Relaxed structures from a DFT study of Si at the Σ13 (431)[-111] symmetric tilt grain boundary in bcc Mo

They can include metastable forms and reference structures, such as a clean host or a free molecule. Learned potentials proposed many of the starting structures, and made any amorphous part.

A periodic cell (Mo159Si), relaxed in r2SCAN with the first 24 atoms held:
160
Lattice="10.9146 0 0 -4.5478 9.2756 0 0 0 25.2111" pbc="T T T"
Mo 1.447 1.663 0.618
Mo 4.175 1.663 0.618
Mo 6.904 1.663 0.618
Mo 9.633 1.663 0.618
Mo -2.049 4.208 0.898
Mo 0.68 4.208 0.898
Mo 3.409 4.208 0.898
Mo 6.138 4.208 0.898
Mo -2.865 6.838 1.715
Mo -0.137 6.838 1.715
Mo 2.592 6.838 1.715
Mo 5.321 6.838 1.715
Mo -0.591 2.2 23.496
Mo 2.138 2.2 23.496
Mo 4.866 2.2 23.496
Mo 7.595 2.2 23.496
Mo -4.323 8.845 24.313
Mo -1.594 8.845 24.313
Mo 1.135 8.845 24.313
Mo 3.864 8.845 24.313
Mo -0.827 6.301 24.593
Mo 1.902 6.301 24.593
Mo 4.63 6.301 24.593
Mo 7.359 6.301 24.593
Mo -3.894 9.237 2.328
Mo -1.164 9.236 2.329
Mo 1.564 9.237 2.329
Mo 4.291 9.237 2.327
Mo -0.27 2.505 2.944
Mo 2.459 2.506 2.944
Mo 5.188 2.507 2.944
Mo 7.917 2.505 2.946
Mo -1.126 4.961 3.456
Mo 1.602 4.962 3.457
Mo 4.328 4.961 3.455
Mo 7.06 4.962 3.454
Mo -2.057 7.461 4.163
Mo 0.675 7.459 4.16
Mo 3.399 7.462 4.16
Mo 6.127 7.457 4.157
Mo 1.575 0.684 4.773
Mo 4.306 0.685 4.775
Mo 7.033 0.686 4.776
Mo 9.763 0.685 4.777
Mo 0.654 3.187 5.38
Mo 3.379 3.187 5.382
Mo 6.106 3.186 5.382
Mo 8.838 3.186 5.381
Mo -0.227 5.665 5.973
Mo 2.499 5.666 5.979
Mo 5.226 5.671 5.97
Mo 7.957 5.664 5.973
Mo -3.893 8.172 6.631
Mo -1.159 8.169 6.625
Mo 1.56 8.175 6.644
Mo 4.294 8.173 6.637
Mo -0.228 1.385 7.227
Mo 2.502 1.386 7.221
Mo 5.23 1.387 7.232
Mo 7.96 1.386 7.231
Mo 1.577 3.886 7.848
Mo 4.303 3.887 7.843
Mo 7.028 3.882 7.839
Mo -1.139 3.873 7.851
Mo -2.064 6.367 8.438
Mo 0.667 6.383 8.458
Mo 3.391 6.377 8.46
Mo 6.112 6.374 8.45
Mo -3.001 8.855 9.089
Mo -0.278 8.891 9.148
Mo 2.476 8.888 9.141
Mo 5.185 8.879 9.142
Mo 0.715 2.042 9.679
Mo 3.416 2.073 9.658
Mo 6.156 2.075 9.661
Mo 8.883 2.073 9.666
Mo -0.221 4.62 10.312
Mo 2.485 4.611 10.328
Mo 5.226 4.62 10.31
Mo 7.963 4.609 10.286
Mo -1.26 7.018 10.867
Mo 1.489 7.035 10.898
Mo 4.202 7.025 10.908
Mo 6.937 7.013 10.893
Si 2.484 0.275 11.517
Mo 10.686 0.348 11.649
Mo 5.222 0.386 11.641
Mo 7.941 0.389 11.67
Mo -0.998 2.902 12.001
Mo 1.733 2.871 12.021
Mo 4.446 2.903 12.002
Mo 7.177 2.929 12
Mo 4.915 7.639 13.222
Mo -3.264 7.663 13.2
Mo -0.576 7.743 13.177
Mo 2.187 7.655 13.222
Mo -2.48 5.129 13.438
Mo 0.235 5.129 13.432
Mo 2.96 5.096 13.457
Mo 5.686 5.102 13.461
Mo 6.506 2.484 14.343
Mo 9.222 2.495 14.341
Mo 1.035 2.524 14.366
Mo 3.776 2.509 14.363
Mo 2.071 0.091 14.942
Mo 4.81 0.082 14.947
Mo 7.537 0.07 14.939
Mo 10.262 0.084 14.935
Mo -1.549 6.802 15.519
Mo 1.164 6.801 15.518
Mo 3.907 6.796 15.539
Mo 6.636 6.792 15.524
Mo 4.755 4.343 16.057
Mo 7.486 4.347 16.055
Mo -0.711 4.354 16.057
Mo 2.021 4.355 16.064
Mo 0.224 1.839 16.779
Mo 2.957 1.836 16.779
Mo 5.693 1.832 16.781
Mo 8.417 1.831 16.774
Mo -3.397 8.604 17.356
Mo -0.674 8.6 17.376
Mo 2.055 8.598 17.377
Mo 4.787 8.597 17.375
Mo -2.483 6.101 17.972
Mo 0.243 6.101 17.973
Mo 2.972 6.099 17.973
Mo 5.708 6.098 17.978
Mo -1.605 3.611 18.573
Mo 1.122 3.611 18.575
Mo 3.853 3.608 18.573
Mo 6.585 3.609 18.573
Mo 2.059 1.089 19.244
Mo 4.789 1.089 19.245
Mo 7.519 1.087 19.245
Mo 10.246 1.087 19.244
Mo -1.612 7.874 19.829
Mo 1.119 7.873 19.831
Mo 3.848 7.873 19.831
Mo 6.576 7.873 19.834
Mo -0.69 5.37 20.433
Mo 2.04 5.369 20.434
Mo 4.769 5.369 20.433
Mo 7.498 5.369 20.435
Mo 0.224 2.862 21.052
Mo 2.954 2.862 21.053
Mo 5.683 2.862 21.052
Mo 8.412 2.861 21.051
Mo 1.157 0.353 21.753
Mo 3.886 0.352 21.753
Mo 6.615 0.352 21.754
Mo 9.343 0.353 21.754
Mo -2.535 7.169 22.268
Mo 0.193 7.168 22.266
Mo 2.922 7.168 22.267
Mo 5.65 7.169 22.266
Mo -1.619 4.614 22.882
Mo 1.11 4.613 22.88
Mo 3.84 4.614 22.881
Mo 6.568 4.613 22.879

A slab (Mo159Si), relaxed in r2SCAN with the first 24 atoms held:
160
Lattice="10.9146 0 0 -4.5478 9.2756 0 0 0 36.94" pbc="T T F"
Mo -0.585 2.224 16.757
Mo 2.144 2.224 16.757
Mo 4.873 2.224 16.757
Mo 7.601 2.224 16.757
Mo -4.319 8.871 17.565
Mo -1.59 8.871 17.565
Mo 1.139 8.871 17.565
Mo 3.868 8.871 17.565
Mo -0.819 6.332 17.856
Mo 1.911 6.332 17.856
Mo 4.639 6.332 17.856
Mo 7.368 6.332 17.856
Mo 1.452 1.682 19.084
Mo 4.18 1.682 19.084
Mo 6.909 1.682 19.084
Mo 9.638 1.682 19.084
Mo -2.052 4.222 19.363
Mo 0.677 4.222 19.363
Mo 3.405 4.222 19.363
Mo 6.134 4.222 19.363
Mo -2.862 6.845 20.187
Mo -0.134 6.845 20.187
Mo 2.595 6.845 20.187
Mo 5.324 6.845 20.187
Mo -3.422 7.449 6.495
Mo -0.693 7.449 6.495
Mo 2.035 7.449 6.495
Mo 4.764 7.449 6.495
Mo 0.18 5.029 7.018
Mo 2.908 5.03 7.018
Mo 5.637 5.029 7.018
Mo 8.366 5.029 7.018
Mo 1.141 2.527 7.618
Mo 3.87 2.527 7.618
Mo 6.598 2.527 7.618
Mo 9.327 2.527 7.618
Mo 2.033 0.053 8.11
Mo 4.762 0.052 8.11
Mo 7.491 0.053 8.11
Mo 10.219 0.053 8.11
Mo -1.567 6.814 8.77
Mo 1.161 6.814 8.77
Mo 3.89 6.814 8.77
Mo 6.619 6.814 8.769
Mo -0.68 4.312 9.372
Mo 2.049 4.312 9.372
Mo 4.777 4.312 9.372
Mo 7.506 4.312 9.372
Mo 0.263 1.812 9.999
Mo 2.992 1.812 9.998
Mo 5.721 1.812 9.998
Mo 8.449 1.812 9.998
Mo -3.395 8.61 10.602
Mo -0.666 8.61 10.602
Mo 2.062 8.61 10.602
Mo 4.791 8.61 10.602
Mo -2.492 6.098 11.257
Mo 0.236 6.098 11.257
Mo 2.965 6.098 11.256
Mo 5.694 6.098 11.257
Mo -1.598 3.588 11.849
Mo 1.131 3.587 11.849
Mo 3.86 3.588 11.849
Mo 6.588 3.587 11.849
Mo 2.063 1.083 12.498
Mo 4.792 1.083 12.498
Mo 7.52 1.083 12.499
Mo 10.249 1.083 12.498
Mo -1.614 7.886 13.09
Mo 1.115 7.886 13.09
Mo 3.844 7.886 13.09
Mo 6.572 7.887 13.09
Mo -0.674 5.38 13.701
Mo 2.054 5.38 13.701
Mo 4.783 5.38 13.701
Mo 7.512 5.38 13.701
Mo 0.237 2.874 14.312
Mo 2.965 2.874 14.312
Mo 5.694 2.874 14.312
Mo 8.422 2.874 14.312
Mo 1.164 0.369 15.007
Mo 3.893 0.369 15.008
Mo 6.621 0.369 15.008
Mo 9.35 0.369 15.008
Mo -2.529 7.183 15.521
Mo 0.2 7.183 15.522
Mo 2.928 7.183 15.522
Mo 5.657 7.183 15.521
Mo -1.609 4.631 16.149
Mo 1.12 4.632 16.15
Mo 3.849 4.631 16.149
Mo 6.577 4.632 16.148
Mo -3.887 9.253 20.787
Mo -1.164 9.257 20.796
Mo 1.568 9.255 20.793
Mo 4.297 9.257 20.799
Mo -0.263 2.533 21.414
Mo 2.466 2.532 21.416
Mo 5.194 2.532 21.416
Mo 7.921 2.533 21.415
Mo -1.116 4.991 21.931
Mo 1.613 4.992 21.932
Mo 4.341 4.993 21.933
Mo 7.07 4.991 21.934
Mo -2.043 7.497 22.63
Mo 0.686 7.496 22.63
Mo 3.412 7.493 22.627
Mo 6.145 7.495 22.628
Mo 1.588 0.728 23.242
Mo 4.323 0.726 23.238
Mo 7.047 0.728 23.239
Mo 9.773 0.722 23.228
Mo 0.652 3.235 23.848
Mo 3.385 3.233 23.848
Mo 6.109 3.233 23.849
Mo 8.841 3.231 23.85
Mo -0.219 5.706 24.443
Mo 2.51 5.708 24.449
Mo 5.237 5.705 24.446
Mo 7.966 5.704 24.444
Mo -3.878 8.206 25.094
Mo -1.149 8.206 25.089
Mo 1.581 8.206 25.092
Mo 4.313 8.218 25.092
Mo -0.225 1.443 25.682
Mo 2.504 1.44 25.668
Mo 5.225 1.448 25.692
Mo 7.96 1.446 25.682
Mo -1.132 3.96 26.335
Mo 1.606 3.961 26.323
Mo 4.326 3.96 26.335
Mo 7.057 3.959 26.34
Mo 0.707 6.438 26.947
Mo 3.444 6.44 26.944
Mo -2.008 6.423 26.958
Mo 6.165 6.437 26.95
Mo -2.954 8.92 27.564
Mo -0.236 8.932 27.563
Mo 2.498 8.938 27.569
Mo 5.222 8.939 27.573
Mo 0.668 2.142 28.08
Mo 3.387 2.162 28.178
Mo 6.155 2.168 28.179
Mo 8.87 2.158 28.165
Mo -0.196 4.62 28.843
Mo 2.499 4.693 28.822
Mo 5.204 4.67 28.835
Mo 7.937 4.673 28.839
Mo -1.135 7.148 29.327
Mo 1.582 7.162 29.316
Mo 4.328 7.176 29.331
Mo 7.032 7.154 29.315
Mo 2.477 0.36 29.899
Mo 5.18 0.38 29.91
Mo 7.894 0.399 29.934
Mo 10.693 0.436 29.916
Mo -1.144 2.804 30.418
Si 1.545 2.802 30.406
Mo 4.228 2.792 30.412
Mo 7.03 2.789 30.441

A slab (Mo160Si), relaxed in r2SCAN with the first 24 atoms held:
161
Lattice="10.9146 0 0 -4.5478 9.2756 0 0 0 36.94" pbc="T T F"
Mo -0.585 2.224 16.757
Mo 2.144 2.224 16.757
Mo 4.873 2.224 16.757
Mo 7.601 2.224 16.757
Mo -4.319 8.871 17.565
Mo -1.59 8.871 17.565
Mo 1.139 8.871 17.565
Mo 3.868 8.871 17.565
Mo -0.819 6.332 17.856
Mo 1.911 6.332 17.856
Mo 4.639 6.332 17.856
Mo 7.368 6.332 17.856
Mo 1.452 1.682 19.084
Mo 4.18 1.682 19.084
Mo 6.909 1.682 19.084
Mo 9.638 1.682 19.084
Mo -2.052 4.222 19.363
Mo 0.677 4.222 19.363
Mo 3.405 4.222 19.363
Mo 6.134 4.222 19.363
Mo -2.862 6.845 20.187
Mo -0.134 6.845 20.187
Mo 2.595 6.845 20.187
Mo 5.324 6.845 20.187
Mo -3.428 7.441 6.495
Mo -0.7 7.441 6.495
Mo 2.029 7.441 6.495
Mo 4.758 7.441 6.495
Mo 0.173 5.021 7.018
Mo 2.902 5.021 7.018
Mo 5.631 5.021 7.018
Mo 8.359 5.021 7.018
Mo 1.135 2.519 7.619
Mo 3.863 2.519 7.619
Mo 6.592 2.519 7.619
Mo 9.321 2.519 7.619
Mo 2.027 0.045 8.11
Mo 4.756 0.045 8.11
Mo 7.484 0.045 8.11
Mo 10.213 0.045 8.11
Mo -1.573 6.806 8.77
Mo 1.155 6.806 8.77
Mo 3.884 6.806 8.77
Mo 6.613 6.806 8.77
Mo -0.686 4.304 9.373
Mo 2.043 4.304 9.373
Mo 4.772 4.304 9.373
Mo 7.5 4.304 9.373
Mo 0.258 1.805 9.999
Mo 2.987 1.805 9.999
Mo 5.715 1.805 9.999
Mo 8.444 1.805 9.999
Mo -3.4 8.603 10.602
Mo -0.671 8.603 10.602
Mo 2.057 8.603 10.602
Mo 4.786 8.603 10.602
Mo -2.497 6.091 11.257
Mo 0.232 6.092 11.257
Mo 2.96 6.091 11.257
Mo 5.689 6.092 11.257
Mo -1.602 3.582 11.85
Mo 1.127 3.582 11.85
Mo 3.855 3.582 11.85
Mo 6.584 3.582 11.85
Mo 2.059 1.079 12.499
Mo 4.788 1.079 12.499
Mo 7.516 1.078 12.499
Mo 10.245 1.079 12.499
Mo -1.617 7.882 13.09
Mo 1.111 7.882 13.09
Mo 3.84 7.882 13.09
Mo 6.569 7.882 13.09
Mo -0.678 5.376 13.701
Mo 2.051 5.376 13.701
Mo 4.78 5.376 13.701
Mo 7.508 5.376 13.701
Mo 0.234 2.871 14.312
Mo 2.963 2.871 14.312
Mo 5.691 2.871 14.312
Mo 8.42 2.871 14.312
Mo 1.161 0.367 15.008
Mo 3.89 0.366 15.008
Mo 6.618 0.366 15.008
Mo 9.348 0.367 15.008
Mo -2.531 7.181 15.521
Mo 0.197 7.18 15.522
Mo 2.926 7.18 15.521
Mo 5.655 7.181 15.521
Mo -1.61 4.631 16.149
Mo 1.119 4.63 16.149
Mo 3.847 4.631 16.148
Mo 6.576 4.631 16.149
Mo -3.889 9.255 20.793
Mo -1.161 9.255 20.794
Mo 1.566 9.256 20.795
Mo 4.296 9.254 20.793
Mo -0.263 2.53 21.415
Mo 2.468 2.53 21.415
Mo 5.195 2.532 21.416
Mo 7.922 2.531 21.414
Mo -1.117 4.99 21.931
Mo 1.613 4.991 21.932
Mo 4.341 4.991 21.93
Mo 7.069 4.99 21.928
Mo -2.044 7.497 22.63
Mo 0.685 7.495 22.63
Mo 3.411 7.496 22.631
Mo 6.14 7.496 22.629
Mo 1.591 0.725 23.241
Mo 4.32 0.724 23.241
Mo 7.047 0.724 23.236
Mo 9.775 0.726 23.239
Mo 0.661 3.23 23.842
Mo 3.384 3.229 23.846
Mo 8.838 3.235 23.846
Mo 6.109 3.231 23.851
Mo -0.219 5.707 24.437
Mo 2.512 5.703 24.444
Mo 5.236 5.705 24.442
Mo 7.961 5.71 24.437
Mo -3.88 8.209 25.092
Mo -1.15 8.207 25.096
Mo 1.576 8.208 25.101
Mo 4.31 8.208 25.093
Mo -0.22 1.438 25.686
Mo 2.506 1.44 25.688
Mo 5.228 1.444 25.686
Mo 7.955 1.435 25.693
Mo -1.145 3.939 26.297
Mo 1.604 3.952 26.325
Mo 4.32 3.957 26.348
Mo 7.044 3.956 26.335
Mo -2.026 6.441 26.935
Mo 0.712 6.436 26.932
Mo 6.163 6.44 26.94
Mo 3.436 6.447 26.95
Mo -2.949 8.92 27.585
Mo -0.225 8.923 27.592
Mo 2.505 8.948 27.565
Mo 5.233 8.939 27.579
Mo 0.7 2.15 28.167
Mo 3.424 2.15 28.176
Mo 6.153 2.155 28.178
Mo 8.87 2.151 28.159
Mo -0.302 4.628 28.691
Mo 5.192 4.674 28.831
Mo 7.909 4.666 28.798
Mo 2.492 4.68 28.873
Mo 7.055 7.141 29.318
Mo 4.322 7.164 29.33
Mo -1.122 7.11 29.404
Mo 1.591 7.139 29.391
Mo 2.469 0.33 29.937
Mo 5.165 0.374 29.936
Mo 7.924 0.393 29.924
Mo 10.643 0.432 29.943
Mo 7.064 2.815 30.436
Mo 1.587 2.844 30.478
Mo 4.278 2.789 30.455
Mo -1.138 2.893 30.471
Si 0.707 5.249 30.883

A slab (Mo159Si), relaxed in r2SCAN with the first 24 atoms held:
160
Lattice="10.9146 0 0 -4.5478 9.2756 0 0 0 36.94" pbc="T T F"
Mo -0.585 2.224 16.757
Mo 2.144 2.224 16.757
Mo 4.873 2.224 16.757
Mo 7.601 2.224 16.757
Mo -4.319 8.871 17.565
Mo -1.59 8.871 17.565
Mo 1.139 8.871 17.565
Mo 3.868 8.871 17.565
Mo -0.819 6.332 17.856
Mo 1.911 6.332 17.856
Mo 4.639 6.332 17.856
Mo 7.368 6.332 17.856
Mo 1.452 1.682 19.084
Mo 4.18 1.682 19.084
Mo 6.909 1.682 19.084
Mo 9.638 1.682 19.084
Mo -2.052 4.222 19.363
Mo 0.677 4.222 19.363
Mo 3.405 4.222 19.363
Mo 6.134 4.222 19.363
Mo -2.862 6.845 20.187
Mo -0.134 6.845 20.187
Mo 2.595 6.845 20.187
Mo 5.324 6.845 20.187
Mo -3.422 7.447 6.495
Mo -0.693 7.448 6.495
Mo 2.035 7.448 6.495
Mo 4.764 7.448 6.495
Mo 0.179 5.028 7.018
Mo 2.908 5.028 7.018
Mo 5.636 5.028 7.018
Mo 8.365 5.028 7.018
Mo 1.141 2.526 7.618
Mo 3.87 2.526 7.618
Mo 6.598 2.526 7.618
Mo 9.327 2.526 7.618
Mo 2.033 0.051 8.11
Mo 4.761 0.051 8.11
Mo 7.49 0.051 8.11
Mo 10.219 0.051 8.11
Mo -1.568 6.813 8.77
Mo 1.161 6.813 8.77
Mo 3.89 6.813 8.77
Mo 6.618 6.813 8.77
Mo -0.68 4.311 9.373
Mo 2.048 4.311 9.373
Mo 4.777 4.311 9.373
Mo 7.506 4.311 9.372
Mo 0.263 1.811 9.999
Mo 2.991 1.812 9.999
Mo 5.72 1.811 9.999
Mo 8.449 1.811 9.999
Mo -3.395 8.609 10.602
Mo -0.667 8.609 10.602
Mo 2.062 8.609 10.602
Mo 4.791 8.609 10.602
Mo -2.493 6.097 11.257
Mo 0.236 6.097 11.257
Mo 2.965 6.097 11.257
Mo 5.693 6.097 11.257
Mo -1.598 3.587 11.849
Mo 1.131 3.587 11.85
Mo 3.859 3.587 11.849
Mo 6.588 3.587 11.85
Mo 2.063 1.083 12.499
Mo 4.791 1.083 12.498
Mo 7.52 1.083 12.499
Mo 10.249 1.083 12.498
Mo -1.614 7.886 13.09
Mo 1.115 7.886 13.09
Mo 3.844 7.886 13.09
Mo 6.572 7.886 13.09
Mo -0.675 5.379 13.701
Mo 2.054 5.379 13.701
Mo 4.783 5.379 13.701
Mo 7.512 5.379 13.701
Mo 0.236 2.874 14.312
Mo 2.965 2.873 14.312
Mo 5.694 2.874 14.312
Mo 8.423 2.873 14.312
Mo 1.163 0.369 15.007
Mo 3.893 0.369 15.007
Mo 6.621 0.369 15.008
Mo 9.35 0.369 15.007
Mo -2.53 7.183 15.521
Mo 0.2 7.182 15.521
Mo 2.928 7.182 15.521
Mo 5.657 7.183 15.522
Mo -1.61 4.633 16.149
Mo 1.12 4.631 16.149
Mo 6.577 4.63 16.148
Mo 3.849 4.632 16.151
Mo -3.889 9.255 20.79
Mo -1.16 9.253 20.792
Mo 1.568 9.255 20.79
Mo 4.295 9.255 20.791
Mo -0.263 2.531 21.416
Mo 2.466 2.531 21.415
Mo 5.196 2.532 21.417
Mo 7.924 2.531 21.419
Mo -1.114 4.991 21.931
Mo 1.615 4.992 21.931
Mo 4.341 4.99 21.931
Mo 7.074 4.99 21.929
Mo -2.046 7.498 22.634
Mo 0.692 7.494 22.63
Mo 3.414 7.498 22.629
Mo 6.14 7.491 22.622
Mo 1.591 0.726 23.236
Mo 4.325 0.726 23.236
Mo 7.053 0.727 23.238
Mo 9.782 0.724 23.241
Mo 0.655 3.235 23.848
Mo 3.385 3.233 23.849
Mo 6.11 3.235 23.854
Mo 8.84 3.235 23.852
Mo -0.215 5.705 24.439
Mo 2.518 5.701 24.45
Mo 5.247 5.713 24.441
Mo 7.97 5.704 24.444
Mo -3.875 8.212 25.094
Mo -1.143 8.205 25.075
Mo 1.58 8.212 25.099
Mo 4.312 8.209 25.094
Mo -0.228 1.445 25.674
Mo 2.506 1.449 25.66
Mo 5.236 1.447 25.677
Mo 7.963 1.449 25.683
Mo -1.121 3.953 26.347
Mo 1.603 3.964 26.335
Mo 4.336 3.958 26.349
Mo 7.059 3.96 26.347
Mo -2.008 6.428 26.943
Mo 0.713 6.437 26.944
Mo 3.451 6.433 26.948
Mo 6.167 6.433 26.95
Mo -2.962 8.925 27.506
Mo -0.253 8.944 27.565
Mo 2.505 8.937 27.568
Mo 5.225 8.941 27.571
Mo 3.422 2.159 28.14
Mo 0.723 2.136 28.16
Mo 6.162 2.149 28.174
Mo 8.892 2.166 28.177
Mo -0.231 4.666 28.838
Mo 2.476 4.675 28.845
Mo 7.938 4.687 28.834
Mo 5.217 4.683 28.859
Mo -1.142 7.171 29.299
Mo 1.601 7.156 29.321
Mo 4.33 7.164 29.322
Mo 7.075 7.184 29.326
Si 2.478 0.336 29.944
Mo 5.176 0.331 29.886
Mo 7.924 0.383 29.938
Mo 10.68 0.417 29.899
Mo 4.227 2.713 30.414
Mo -1.148 2.818 30.449
Mo 1.546 2.779 30.424
Mo 7.027 2.768 30.434
